Relaxed point defects in Al5O3N3 (Pmm2)

Each is one defect in a periodic cell, named by the atoms that it adds and removes. Nearby atoms may have rearranged, and its site needn't be the most stable one. Unless it was free, the lattice is the bulk crystal's, which may come from another functional.

O in place of one Al atom (Al39N24O25, charge +2, atomic moments summing to 0.5 μB), loosely relaxed in r2SCAN:
88
Lattice="-6.1171 0 -8.7376 -6.1171 0 8.7376 -6.1171 9.2857 0" pbc="T T T"
O -6.115 -0.001 -8.284
O -7.63 2.825 -7.751
O -10.723 6.461 -7.751
Al -7.601 1.638 -6.451
Al -10.752 7.646 -6.449
N -9.156 1.56 -5.473
N -9.197 7.724 -5.473
N -6.119 1.597 -5.379
N -12.234 7.688 -5.379
O -9.176 4.642 -5.107
Al -3.073 0.001 -4.364
Al -15.279 9.284 -4.365
Al -6.118 -0.001 -4.309
Al -9.164 3.133 -4.346
Al -9.189 6.151 -4.346
Al -6.12 3.148 -4.244
Al -12.233 6.136 -4.244
O -10.697 2.863 -3.434
O -7.656 6.422 -3.434
O -7.668 2.864 -3.342
O -4.571 2.864 -3.343
O -13.781 6.421 -3.343
O -10.684 6.421 -3.342
N -4.578 0 -3.238
N -13.775 9.284 -3.238
Al -10.661 1.559 -2.232
Al -7.691 7.725 -2.232
Al -7.652 1.536 -2.147
Al -4.584 1.537 -2.147
Al -13.768 7.747 -2.147
Al -10.7 7.749 -2.147
N -12.236 1.916 -1.306
N -6.117 7.367 -1.307
N -9.204 1.572 -1.084
N -6.119 1.559 -1.081
N -3.033 1.572 -1.084
N -15.32 7.713 -1.084
N -12.234 7.725 -1.081
N -9.148 7.712 -1.084
O -9.176 4.642 -0.671
O -6.115 4.579 -0.695
O -12.236 4.705 -0.695
Al -9.219 0 -0.051
Al -3.014 -0.001 -0.051
Al -6.117 -0.001 0.005
Al -9.176 3.115 0.046
Al -3.062 3.115 0.046
Al -15.291 6.169 0.046
Al -9.176 6.169 0.047
Al -6.118 3.073 0.059
Al -12.237 3.208 0.062
Al -6.115 6.075 0.062
Al -12.234 6.211 0.059
O -10.727 2.826 0.986
O -7.656 2.846 0.999
O -4.58 2.845 1
O -13.772 6.44 1
O -10.696 6.438 0.999
O -7.625 6.457 0.986
N -7.712 0 1.097
N -10.64 9.284 1.097
N -10.95 0 1.164
N -1.289 -0.001 1.165
Al -7.663 1.536 2.196
Al -4.574 1.534 2.197
Al -10.689 7.749 2.197
Al -13.778 7.75 2.197
Al -10.754 1.64 2.288
Al -7.599 7.646 2.286
N -6.118 1.562 3.248
N -12.234 7.722 3.248
N -9.199 1.562 3.263
N -9.153 7.722 3.263
O -9.175 4.642 3.629
O -12.235 4.621 3.67
O -6.116 4.664 3.67
Al -6.117 -0.001 4.349
Al -9.192 3.134 4.392
Al -6.119 3.119 4.358
Al -12.234 6.166 4.359
Al -9.16 6.151 4.392
O -7.658 2.864 5.304
O -10.694 6.42 5.303
N -7.644 0 5.467
N -10.709 9.284 5.468
Al -7.693 1.56 6.505
Al -10.659 7.723 6.506
O -9.176 4.642 8.066

N in place of one Al atom (Al39N25O24, charge +2), loosely relaxed in r2SCAN:
88
Lattice="-6.1171 0 -8.7376 -6.1171 0 8.7376 -6.1171 9.2857 0" pbc="T T T"
Al -6.17 0.075 -8.731
O -7.631 2.867 -7.731
O -10.71 6.565 -7.749
Al -7.623 1.516 -6.61
Al -10.712 7.686 -6.412
N -5.8 1.488 -5.654
N -9.127 1.559 -5.497
N -12.256 7.683 -5.426
N -9.166 7.683 -5.427
O -9.16 4.642 -5.048
Al -9.165 3.097 -4.373
Al -6.043 3.154 -4.368
Al -12.259 6.134 -4.264
Al -9.163 6.133 -4.265
Al -12.217 9.178 -4.303
Al -9.207 9.174 -4.3
O -7.57 2.776 -3.501
O -10.713 2.839 -3.431
O -4.596 2.828 -3.38
N -7.642 0.01 -3.278
O -13.794 6.433 -3.336
O -10.71 6.426 -3.348
O -7.628 6.435 -3.337
N -10.712 9.279 -3.228
Al -10.713 1.556 -2.188
Al -7.637 1.554 -2.178
Al -4.596 1.545 -2.128
Al -10.712 7.721 -2.121
Al -13.783 7.763 -2.144
Al -7.639 7.763 -2.143
N -12.241 1.6 -1.103
N -9.185 1.601 -1.102
N -6.133 1.591 -1.078
N -3.059 1.59 -1.078
N -12.253 7.717 -1.083
N -9.17 7.716 -1.083
N -15.321 7.782 -1.054
N -6.101 7.782 -1.053
O -12.27 4.648 -0.715
O -9.155 4.648 -0.714
O -6.101 4.675 -0.656
Al -6.117 0 0.004
Al -3.071 0 0.005
Al -9.138 0.075 0.007
Al -15.295 6.208 0.047
Al -12.244 6.162 0.043
Al -9.178 6.162 0.045
Al -6.127 6.209 0.048
Al -12.207 3.142 0.064
Al -9.22 3.143 0.065
Al -6.13 3.144 0.061
Al -3.063 3.142 0.062
O -10.714 2.922 1
O -7.678 2.867 1.009
O -4.597 2.865 1.013
O -13.772 6.432 1
O -10.711 6.425 0.986
O -7.65 6.432 1.001
N -13.778 9.265 1.114
N -10.712 9.278 1.109
N -7.646 9.264 1.115
N -10.712 0.226 1.398
Al -7.683 1.515 2.128
Al -4.595 1.529 2.186
Al -13.756 7.722 2.213
Al -10.711 7.732 2.197
Al -7.665 7.722 2.214
N -10.709 1.227 2.395
N -9.513 1.49 3.079
N -6.181 1.559 3.241
N -12.237 7.706 3.279
N -9.185 7.706 3.279
O -6.15 4.642 3.692
O -12.215 4.666 3.657
O -9.209 4.667 3.658
Al -6.144 3.097 4.366
Al -9.266 3.157 4.375
Al -12.227 6.182 4.421
Al -9.194 6.182 4.422
Al -12.242 9.279 4.353
Al -9.18 9.28 4.353
O -7.74 2.774 5.238
O -10.711 6.444 5.395
N -7.664 0.009 5.458
N -4.594 0.017 5.454
Al -7.671 1.552 6.56
Al -10.711 7.788 6.573
O -9.208 4.674 8.082

N in place of one Al atom (Al39N25O24, charge -2), loosely relaxed in r2SCAN:
88
Lattice="-6.1171 0 -8.7376 -6.1171 0 8.7376 -6.1171 9.2857 0" pbc="T T T"
N -6.119 0.625 -7.935
O -7.657 2.845 -7.754
O -10.727 6.395 -7.733
Al -7.513 1.54 -6.548
Al -10.767 7.695 -6.522
N -9.107 1.568 -5.509
N -9.213 7.708 -5.489
N -12.234 7.663 -5.39
N -6.118 1.593 -5.313
O -9.138 4.661 -5.12
Al -9.148 0.004 -4.397
Al -3.086 0.004 -4.397
Al -9.111 3.119 -4.41
Al -9.189 6.171 -4.358
Al -12.234 6.141 -4.261
Al -12.235 9.273 -4.326
Al -6.119 3.117 -4.233
O -10.589 2.856 -3.496
O -7.687 6.437 -3.435
O -7.662 2.864 -3.325
O -4.575 2.864 -3.326
O -13.779 6.417 -3.342
O -10.689 6.417 -3.342
N -13.77 9.269 -3.24
N -10.7 9.269 -3.241
Al -10.7 1.565 -2.248
Al -7.616 7.743 -2.185
Al -7.668 1.519 -2.145
Al -4.568 1.518 -2.146
Al -13.784 7.742 -2.136
Al -10.684 7.743 -2.136
N -12.236 1.977 -1.523
N -6.117 7.482 -1.27
N -6.117 1.55 -1.086
N -9.204 1.556 -1.094
N -3.033 1.558 -1.094
N -15.318 7.706 -1.085
N -12.234 7.698 -1.075
N -9.15 7.706 -1.084
O -9.158 4.638 -0.667
O -6.117 4.578 -0.664
O -12.233 4.644 -0.569
Al -12.235 3.006 -0.049
Al -9.198 3.099 0.038
Al -3.039 3.099 0.038
Al -15.319 6.17 0.047
Al -9.149 6.17 0.047
Al -6.117 6.164 -0.048
Al -15.437 9.28 -0.007
Al -12.235 9.274 0.015
Al -9.033 9.281 -0.008
Al -6.119 3.073 0.067
Al -12.234 6.169 0.091
O -10.697 2.844 0.984
O -7.659 2.834 0.999
O -4.578 2.835 0.998
O -13.786 6.438 1.009
O -10.681 6.439 1.009
O -7.623 6.396 1.005
N -13.826 9.282 1.094
N -10.643 9.282 1.093
N -16.989 9.247 1.194
N -7.48 9.249 1.194
Al -10.841 1.538 2.189
Al -7.682 1.529 2.211
Al -4.553 1.529 2.21
Al -7.585 7.697 2.216
Al -13.79 7.755 2.201
Al -10.678 7.756 2.2
N -9.246 1.568 3.229
N -12.234 7.707 3.247
N -9.139 7.709 3.248
N -6.117 1.56 3.261
O -9.215 4.66 3.618
O -12.236 4.628 3.751
O -6.118 4.614 3.768
Al -9.242 3.119 4.328
Al -12.234 6.184 4.425
Al -9.162 6.171 4.379
Al -12.235 9.28 4.365
Al -6.118 3.073 4.493
O -7.764 2.856 5.242
O -10.664 6.438 5.303
N -13.79 9.276 5.424
N -10.679 9.277 5.424
Al -7.654 1.565 6.489
Al -10.737 7.743 6.552
O -9.193 4.639 8.07

N in place of one Al atom (Al39N25O24, charge -4), loosely relaxed in r2SCAN:
88
Lattice="-6.1171 0 -8.7376 -6.1171 0 8.7376 -6.1171 9.2857 0" pbc="T T T"
O -10.664 6.414 -7.758
O -7.989 2.909 -7.481
Al -10.645 7.734 -6.586
Al -7.63 1.543 -6.53
N -12.171 7.692 -5.51
N -9.156 7.652 -5.471
N -9.166 1.47 -5.4
N -6.085 1.524 -5.446
O -9.147 4.588 -4.956
Al -12.157 6.143 -4.407
Al -12.189 9.238 -4.352
Al -9.141 3.026 -4.306
Al -6.067 3.049 -4.326
Al -9.118 6.148 -4.307
O -13.708 6.451 -3.598
O -10.667 2.799 -3.364
O -7.596 2.766 -3.37
O -4.543 2.829 -3.361
O -10.668 6.432 -3.377
O -7.602 6.341 -3.325
N -13.712 9.159 -3.243
N -10.657 9.28 -3.24
Al -7.596 1.425 -2.175
Al -10.653 7.753 -2.152
Al -7.594 7.765 -2.175
Al -10.7 1.483 -2.141
Al -4.466 1.545 -2.126
Al -13.701 7.469 -2.105
O -13.785 5.679 -1.291
N -12.157 1.492 -1.121
N -9.116 1.535 -1.116
N -6.061 1.538 -1.102
N -15.278 7.705 -1.086
N -12.14 7.689 -1.071
N -9.124 7.715 -1.079
N -6.076 7.666 -1.083
N -3.001 1.722 -0.994
N -12.799 4.498 -1.036
O -9.225 4.623 -0.72
O -6.306 4.609 -0.656
O -3.594 4.524 -0.533
Al -15.168 6.043 -0.075
Al -12.191 0.057 -0.035
Al -2.959 0.072 -0.032
Al -9.215 3.086 0.046
Al -6.167 3.071 0.041
Al -12.331 5.989 -0.041
Al -9.163 6.148 0.017
Al -6.064 6.14 0.036
Al -12.18 9.241 -0.009
Al -15.256 9.263 -0.009
Al -3.262 3.097 0.282
O -10.744 6.328 0.933
O -7.648 2.792 0.997
O -7.632 6.407 0.994
O -13.747 6.345 1.101
N -13.714 9.24 1.11
N -10.645 9.245 1.094
N -16.77 9.274 1.103
N -7.588 9.283 1.11
O -4.792 2.775 1.153
O -10.45 2.902 1.2
Al -10.694 7.673 2.133
Al -10.661 1.548 2.191
Al -7.638 1.494 2.218
Al -13.731 7.7 2.217
Al -7.604 7.748 2.17
Al -4.595 1.431 2.278
N -9.162 7.654 3.208
N -9.132 1.51 3.326
N -6.123 1.515 3.328
N -12.176 7.65 3.258
O -9.151 4.566 3.712
O -6.025 4.576 3.689
O -12.196 4.606 3.764
Al -9.148 6.131 4.339
Al -12.2 6.153 4.435
Al -15.225 9.239 4.401
Al -12.236 9.234 4.421
Al -9.131 9.188 4.394
Al -9.106 3.036 4.451
Al -6.098 3.056 4.46
O -7.605 2.938 5.449
O -10.643 6.402 5.363
N -13.739 9.105 5.38
N -10.657 9.224 5.467
Al -10.669 7.729 6.586
Al -7.332 2.701 7.273

N in place of one Al atom (Al39N25O24, charge -6), loosely relaxed in r2SCAN:
88
Lattice="-6.1171 0 -8.7376 -6.1171 0 8.7376 -6.1171 9.2857 0" pbc="T T T"
O -10.769 6.433 -7.665
O -8.131 2.997 -7.178
Al -7.653 1.546 -6.489
Al -10.679 7.775 -6.528
N -6.058 1.545 -5.476
N -9.208 1.444 -5.398
N -9.175 7.632 -5.449
N -12.203 7.694 -5.45
O -9.173 4.579 -4.868
Al -6.07 0.003 -4.384
Al -9.119 2.982 -4.301
Al -6.089 3.03 -4.301
Al -9.155 6.147 -4.272
Al -12.245 6.206 -4.234
O -10.692 2.788 -3.384
O -4.516 2.845 -3.392
N -13.726 9.249 -3.397
N -4.54 0.012 -3.252
O -7.593 2.721 -3.344
O -7.622 6.387 -3.326
O -13.781 6.541 -3.342
O -10.676 6.452 -3.339
Al -10.688 1.452 -2.175
Al -7.597 7.812 -2.173
Al -4.445 1.58 -2.125
Al -10.648 7.778 -2.141
Al -7.597 1.316 -2.045
Al -13.742 7.944 -2.024
O -12.801 4.977 -1.19
N -9.2 1.67 -1.134
N -5.978 1.659 -1.135
N -15.357 7.634 -1.089
N -12.123 7.631 -1.099
N -6.112 7.594 -1.071
N -9.12 7.745 -1.076
N -2.958 1.641 -1.04
N -13.315 3.662 -0.842
O -6.34 4.621 -0.67
O -9.243 4.688 -0.709
O -3.56 4.71 -0.58
Al -8.957 0.023 -0.129
Al -6.265 0.009 -0.14
Al -3.002 0.081 -0.006
Al -9.206 3.136 0.03
Al -6.064 3.102 0.037
Al -2.697 3.335 0.014
Al -12.287 6.123 -0.029
Al -9.178 6.2 0.028
Al -18.276 9.233 -0.002
Al -6.121 6.119 0.055
Al -15.363 6.194 0.056
O -7.62 2.81 0.973
O -13.793 6.395 1.009
O -10.749 6.361 0.969
O -7.662 6.42 1.027
N -10.704 9.263 1.048
O -4.707 2.885 1.099
N -16.723 9.262 1.088
N -7.594 9.282 1.132
O -10.434 2.954 1.204
N -13.723 9.248 1.235
Al -10.653 1.558 2.137
Al -10.718 7.734 2.139
Al -7.619 1.518 2.213
Al -4.548 1.528 2.158
Al -13.752 7.718 2.236
Al -7.624 7.756 2.215
N -9.184 7.635 3.222
N -9.146 1.529 3.287
N -6.073 1.548 3.266
N -12.198 7.63 3.26
O -12.223 4.595 3.79
O -9.121 4.64 3.754
O -6.085 4.675 3.775
Al -9.154 9.195 4.343
Al -9.12 3.058 4.374
Al -6.057 3.077 4.369
Al -12.222 6.148 4.439
Al -9.15 6.181 4.447
Al -15.233 9.265 4.371
Al -12.218 9.263 4.368
O -7.585 2.815 5.252
O -10.696 6.387 5.376
N -13.735 9.157 5.354
N -10.65 9.179 5.428
Al -10.722 7.714 6.591
Al -7.399 2.165 6.941
N -6.037 1.151 7.469

N in place of one Al atom (Al39N25O24, charge +1, atomic moments summing to 0.7 μB), loosely relaxed in r2SCAN:
88
Lattice="-6.1171 0 -8.7376 -6.1171 0 8.7376 -6.1171 9.2857 0" pbc="T T T"
O -7.628 2.87 -7.742
O -10.711 6.546 -7.736
Al -7.592 1.528 -6.598
Al -10.711 7.709 -6.424
N -5.84 1.453 -5.592
N -9.124 1.561 -5.499
N -12.253 7.673 -5.417
N -9.17 7.673 -5.418
O -9.159 4.641 -5.033
Al -9.161 3.093 -4.366
Al -6.041 3.121 -4.391
Al -12.258 6.139 -4.261
Al -9.164 6.14 -4.261
Al -12.216 9.197 -4.315
Al -9.207 9.197 -4.315
O -7.57 2.772 -3.498
O -10.713 2.835 -3.431
O -4.596 2.823 -3.383
N -7.645 0.001 -3.277
O -13.797 6.433 -3.33
O -10.711 6.419 -3.335
O -7.624 6.433 -3.33
N -10.712 9.268 -3.222
Al -7.635 1.545 -2.181
Al -10.713 1.554 -2.185
Al -4.596 1.537 -2.137
Al -10.711 7.729 -2.122
Al -13.788 7.767 -2.14
Al -7.634 7.767 -2.14
N -12.249 1.599 -1.117
N -9.177 1.6 -1.117
N -6.129 1.59 -1.078
N -3.062 1.59 -1.078
N -12.255 7.724 -1.081
N -9.168 7.724 -1.081
N -15.325 7.786 -1.046
N -6.097 7.786 -1.046
O -12.332 4.678 -0.764
O -9.094 4.678 -0.764
O -6.087 4.677 -0.647
Al -6.126 0.004 0.009
Al -3.063 0.004 0.009
Al -12.26 0.091 0.028
Al -9.164 0.091 0.028
Al -12.2 3.173 0.028
Al -9.227 3.173 0.028
Al -12.252 6.166 0.033
Al -9.17 6.166 0.033
Al -6.134 3.142 0.06
Al -3.059 3.141 0.06
Al -15.299 6.211 0.055
Al -6.122 6.211 0.055
O -10.714 3.001 0.896
O -7.682 2.869 0.995
O -4.597 2.856 1.011
O -13.773 6.437 1.005
O -10.711 6.419 0.975
O -7.649 6.436 1.005
N -13.783 9.273 1.119
N -10.712 9.276 1.108
N -7.641 9.273 1.119
N -10.712 0.18 1.395
Al -7.716 1.528 2.139
Al -4.596 1.525 2.189
Al -13.767 7.729 2.219
Al -10.711 7.726 2.193
Al -7.655 7.729 2.218
N -10.711 1.188 2.443
N -9.47 1.453 3.145
N -6.184 1.561 3.239
N -12.237 7.7 3.277
N -9.185 7.699 3.276
O -6.15 4.641 3.704
O -12.216 4.655 3.67
O -9.208 4.655 3.67
Al -9.268 3.121 4.347
Al -6.149 3.093 4.372
Al -12.229 6.173 4.425
Al -9.192 6.173 4.425
Al -12.247 9.277 4.352
Al -9.176 9.277 4.351
O -7.74 2.772 5.24
N -4.595 0.016 5.45
O -10.711 6.445 5.395
N -7.662 0.002 5.462
Al -7.674 1.545 6.557
Al -10.711 7.789 6.575
O -9.222 4.677 8.091

N in place of one Al atom (Al39N25O24, charge -1, atomic moments summing to 0.7 μB), loosely relaxed in r2SCAN:
88
Lattice="-6.1171 0 -8.7376 -6.1171 0 8.7376 -6.1171 9.2857 0" pbc="T T T"
N -6.118 0.588 -7.877
O -7.66 2.858 -7.74
O -10.724 6.4 -7.747
Al -7.568 1.592 -6.508
Al -10.775 7.671 -6.521
N -9.136 1.567 -5.488
N -9.218 7.714 -5.503
N -12.235 7.673 -5.392
N -6.118 1.604 -5.345
O -9.172 4.644 -5.091
Al -9.152 3.116 -4.362
Al -9.194 6.169 -4.358
Al -15.275 9.281 -4.386
Al -9.195 9.281 -4.386
Al -12.234 6.144 -4.261
Al -12.235 9.279 -4.328
Al -6.119 3.131 -4.235
O -10.663 2.848 -3.455
O -7.685 6.443 -3.446
O -7.668 2.861 -3.329
O -4.569 2.86 -3.33
O -13.777 6.421 -3.344
O -10.691 6.421 -3.344
N -13.77 9.273 -3.245
N -10.7 9.273 -3.246
Al -10.727 1.543 -2.218
Al -7.609 7.739 -2.19
Al -7.666 1.52 -2.145
Al -4.57 1.519 -2.146
Al -13.783 7.746 -2.139
Al -10.685 7.746 -2.139
N -12.236 1.804 -1.326
N -6.117 7.495 -1.257
N -6.118 1.547 -1.086
N -9.208 1.566 -1.099
N -3.028 1.566 -1.099
N -15.324 7.714 -1.087
N -12.234 7.7 -1.079
N -9.145 7.713 -1.087
O -9.168 4.642 -0.69
O -6.117 4.575 -0.681
O -12.235 4.639 -0.619
Al -6.117 6.155 -0.058
Al -9.306 0.004 -0.031
Al -2.93 0.004 -0.031
Al -12.235 3.043 -0.011
Al -9.194 3.111 0.029
Al -3.043 3.11 0.029
Al -15.315 6.168 0.034
Al -9.152 6.168 0.034
Al -12.234 9.272 0.009
Al -6.118 3.076 0.061
Al -12.233 6.162 0.07
O -7.663 2.839 0.991
O -4.574 2.839 0.99
O -10.693 2.859 0.998
O -13.782 6.43 0.996
O -10.685 6.43 0.996
O -7.626 6.399 0.991
N -13.839 9.28 1.084
N -10.63 9.28 1.084
N -17.048 9.263 1.183
N -7.422 9.263 1.182
Al -7.677 1.527 2.191
Al -4.559 1.528 2.192
Al -10.785 1.592 2.229
Al -13.788 7.748 2.188
Al -10.68 7.749 2.188
Al -7.577 7.671 2.216
N -9.217 1.567 3.249
N -6.118 1.562 3.236
N -12.234 7.712 3.235
N -9.134 7.714 3.235
O -9.181 4.644 3.646
O -12.236 4.633 3.733
O -6.118 4.639 3.716
Al -9.202 3.115 4.375
Al -6.118 3.091 4.407
Al -12.234 6.187 4.411
Al -9.157 6.169 4.379
Al -12.234 9.281 4.352
O -7.691 2.849 5.282
O -10.665 6.443 5.292
N -13.78 9.279 5.426
N -10.689 9.279 5.426
Al -7.627 1.544 6.519
Al -10.742 7.739 6.548
O -9.184 4.641 8.048

N in place of one Al atom (Al39N25O24, charge -3, atomic moments summing to 0.7 μB), loosely relaxed in r2SCAN:
88
Lattice="-6.1171 0 -8.7376 -6.1171 0 8.7376 -6.1171 9.2857 0" pbc="T T T"
O -10.666 6.415 -7.756
O -7.958 2.913 -7.553
Al -7.622 1.563 -6.556
Al -10.651 7.73 -6.568
N -6.087 1.542 -5.459
N -9.158 7.648 -5.465
N -12.183 7.693 -5.495
N -9.161 1.497 -5.422
O -9.167 4.597 -4.981
Al -12.18 6.159 -4.378
Al -12.183 9.265 -4.375
Al -9.146 3.043 -4.314
Al -6.066 3.068 -4.338
Al -9.129 6.143 -4.302
O -13.722 6.482 -3.51
O -10.67 2.802 -3.355
O -7.599 2.801 -3.377
O -4.548 2.834 -3.361
O -10.681 6.423 -3.359
O -7.61 6.343 -3.327
N -13.712 9.227 -3.268
N -10.666 9.28 -3.246
Al -7.599 1.477 -2.177
Al -13.703 7.662 -2.165
Al -10.651 7.758 -2.157
Al -7.592 7.764 -2.175
Al -10.69 1.467 -2.148
Al -4.483 1.542 -2.138
O -13.606 5.432 -1.285
N -12.137 1.425 -1.123
N -9.116 1.533 -1.116
N -6.066 1.539 -1.103
N -6.069 7.648 -1.084
N -15.246 7.677 -1.103
N -12.166 7.69 -1.088
N -9.129 7.716 -1.08
N -3.016 1.702 -1.002
N -12.819 4.363 -0.868
O -9.254 4.626 -0.731
O -6.294 4.6 -0.662
O -3.546 4.552 -0.561
Al -12.18 0.014 -0.021
Al -2.966 0.056 -0.023
Al -9.225 3.091 0.046
Al -6.178 3.067 0.044
Al -12.306 6.041 -0.023
Al -15.21 6.074 -0.041
Al -9.156 6.147 0.012
Al -6.071 6.129 0.033
Al -15.254 9.264 -0.004
Al -12.183 9.252 0
Al -3.268 3.11 0.259
O -10.742 6.345 0.928
O -7.657 2.794 0.996
O -7.632 6.404 0.993
O -4.785 2.79 1.137
O -13.753 6.361 1.057
N -13.716 9.241 1.11
N -10.649 9.248 1.096
N -16.762 9.262 1.112
N -7.589 9.28 1.109
O -10.465 2.902 1.192
Al -10.691 7.68 2.145
Al -7.643 1.499 2.22
Al -10.658 1.553 2.19
Al -13.736 7.704 2.219
Al -7.606 7.746 2.172
Al -4.595 1.446 2.268
N -9.156 7.656 3.218
N -9.131 1.518 3.333
N -6.121 1.521 3.323
N -12.182 7.649 3.254
O -12.195 4.618 3.736
O -9.118 4.578 3.738
O -6.056 4.59 3.728
Al -9.148 6.14 4.367
Al -12.208 6.152 4.433
Al -15.223 9.242 4.402
Al -12.236 9.235 4.418
Al -9.136 9.214 4.367
Al -9.102 3.043 4.463
Al -6.096 3.051 4.456
O -10.654 6.398 5.364
N -13.737 9.118 5.389
O -7.59 2.935 5.48
N -10.646 9.218 5.455
Al -10.669 7.721 6.578
Al -7.388 2.496 7.252

N in place of one Al atom (Al39N25O24, charge +3, atomic moments summing to 0.6 μB), loosely relaxed in r2SCAN:
88
Lattice="-6.1171 0 -8.7376 -6.1171 0 8.7376 -6.1171 9.2857 0" pbc="T T T"
O -10.729 6.503 -7.774
O -7.664 2.876 -7.717
Al -10.781 7.718 -6.511
Al -7.647 1.716 -6.399
N -9.222 7.742 -5.515
N -9.185 1.571 -5.431
N -6.12 1.603 -5.403
N -12.235 7.724 -5.414
O -9.247 4.597 -5.065
Al -9.218 6.146 -4.386
Al -15.284 9.275 -4.358
Al -9.188 9.275 -4.358
Al -6.12 0.006 -4.313
Al -12.235 6.144 -4.275
Al -9.22 3.123 -4.245
Al -6.121 3.167 -4.231
O -7.673 6.401 -3.482
O -13.776 6.445 -3.37
O -10.694 6.446 -3.37
O -10.756 2.789 -3.27
O -7.666 2.876 -3.33
O -4.576 2.875 -3.331
N -7.658 0.013 -3.24
N -4.581 0.013 -3.24
Al -7.704 7.668 -2.247
Al -13.762 7.752 -2.162
Al -10.708 7.753 -2.162
Al -10.665 1.441 -2.119
Al -7.639 1.546 -2.145
Al -4.601 1.545 -2.146
N -6.118 7.311 -1.346
N -9.178 1.595 -1.068
N -6.12 1.558 -1.071
N -3.062 1.596 -1.068
N -15.314 7.726 -1.089
N -12.235 7.719 -1.089
N -9.157 7.726 -1.089
N -12.237 1.265 -0.777
O -12.238 4.644 -0.697
O -6.123 4.566 -0.695
O -9.17 4.666 -0.68
Al -9.178 0.022 -0.071
Al -3.06 0.022 -0.072
Al -9.142 3.148 0.045
Al -3.099 3.148 0.044
Al -15.289 6.188 0.044
Al -12.235 6.192 0.029
Al -9.18 6.188 0.044
Al -12.236 9.281 0.007
Al -6.121 3.07 0.072
Al -6.118 6.061 0.057
Al -12.238 3.263 0.234
N -12.237 0.432 0.332
N -11.054 0.1 0.935
N -1.186 0.101 0.936
O -10.694 2.876 1.021
O -7.652 2.855 1.018
O -4.589 2.856 1.018
O -13.762 6.43 0.991
O -10.707 6.431 0.991
O -7.623 6.504 0.964
N -7.71 0.011 1.102
N -4.528 0.012 1.101
Al -7.65 1.546 2.217
Al -4.59 1.548 2.217
Al -7.573 7.718 2.227
Al -13.778 7.752 2.184
Al -10.693 7.753 2.184
Al -10.711 1.715 2.338
N -12.235 7.725 3.239
N -9.133 7.742 3.222
N -9.173 1.569 3.306
N -6.12 1.564 3.287
O -12.236 4.608 3.625
O -9.108 4.596 3.672
O -6.119 4.625 3.731
Al -12.235 6.156 4.324
Al -6.121 3.094 4.442
Al -9.136 6.145 4.351
Al -12.236 9.27 4.358
Al -9.139 3.122 4.492
O -10.68 6.399 5.255
O -7.603 2.789 5.468
N -13.755 9.252 5.491
N -10.717 9.251 5.491
Al -10.649 7.667 6.49
Al -7.693 1.441 6.618
O -9.189 4.667 8.057

Al in place of one O atom (Al41N24O23, charge +1), loosely relaxed in r2SCAN:
88
Lattice="-6.1171 0 -8.7376 -6.1171 0 8.7376 -6.1171 9.2857 0" pbc="T T T"
O -7.816 2.819 -7.7
O -10.713 6.395 -7.738
Al -7.675 1.493 -6.532
Al -10.717 7.73 -6.548
N -12.247 7.689 -5.46
N -9.184 7.692 -5.48
N -9.208 1.539 -5.448
N -6.187 1.513 -5.389
O -9.091 4.62 -5.08
Al -6.129 3.068 -4.365
Al -9.168 6.15 -4.357
Al -9.218 9.275 -4.415
Al -9.193 3.095 -4.344
Al -12.228 6.153 -4.35
Al -12.27 9.248 -4.339
O -10.727 2.859 -3.393
O -7.638 2.89 -3.39
O -4.602 2.863 -3.4
O -13.764 6.389 -3.363
O -10.699 6.388 -3.395
O -7.597 6.374 -3.437
N -10.723 9.251 -3.272
N -13.797 9.273 -3.216
Al -4.61 1.51 -2.2
Al -10.703 7.708 -2.186
Al -7.647 7.712 -2.209
Al -10.73 1.565 -2.15
Al -7.681 1.569 -2.149
Al -13.776 7.726 -2.148
N -12.283 1.537 -1.133
N -6.125 1.546 -1.122
N -3.086 1.562 -1.135
N -12.223 7.627 -1.081
N -15.308 7.703 -1.096
N -9.182 7.686 -1.109
N -6.137 7.68 -1.114
N -9.218 1.663 -1.032
O -9.007 4.701 -0.957
O -6.035 4.621 -0.724
O -12.008 4.484 -0.28
Al -9.196 0.02 -0.007
Al -6.075 3.091 0.001
Al -3.1 3.109 -0.004
Al -9.101 6.128 -0.035
Al -6.103 6.141 0.016
Al -15.313 6.162 0.038
Al -12.244 9.263 -0.019
Al -9.177 9.278 -0.031
Al -6.132 9.268 -0.013
Al -9.069 3.324 0.081
Al -12.272 6.118 0.071
Al -12.302 2.877 0.239
O -4.59 2.831 0.98
O -7.546 2.859 0.979
O -13.778 6.409 1.006
O -7.631 6.396 0.99
N -16.829 9.233 1.079
N -13.771 9.276 1.08
N -10.708 9.255 1.078
N -7.668 9.251 1.091
O -10.681 6.286 1.157
Al -10.878 1.548 2.091
Al -10.438 4.496 2.069
Al -7.671 1.537 2.161
Al -4.6 1.522 2.187
Al -7.641 7.73 2.185
Al -13.78 7.756 2.181
Al -10.69 7.789 2.216
N -9.25 1.586 3.201
N -12.232 7.689 3.248
N -6.143 1.546 3.257
N -9.168 7.691 3.284
O -11.936 4.6 3.436
O -9.321 4.649 3.599
O -6.192 4.623 3.671
Al -12.206 6.151 4.343
Al -9.191 3.057 4.386
Al -6.13 3.084 4.375
Al -9.16 6.196 4.436
Al -12.25 9.275 4.365
Al -9.192 9.281 4.394
O -7.683 2.853 5.326
O -10.71 6.395 5.344
N -13.801 9.261 5.434
N -10.725 9.281 5.486
Al -7.677 1.514 6.536
Al -10.723 7.738 6.568
O -9.098 4.648 8.017
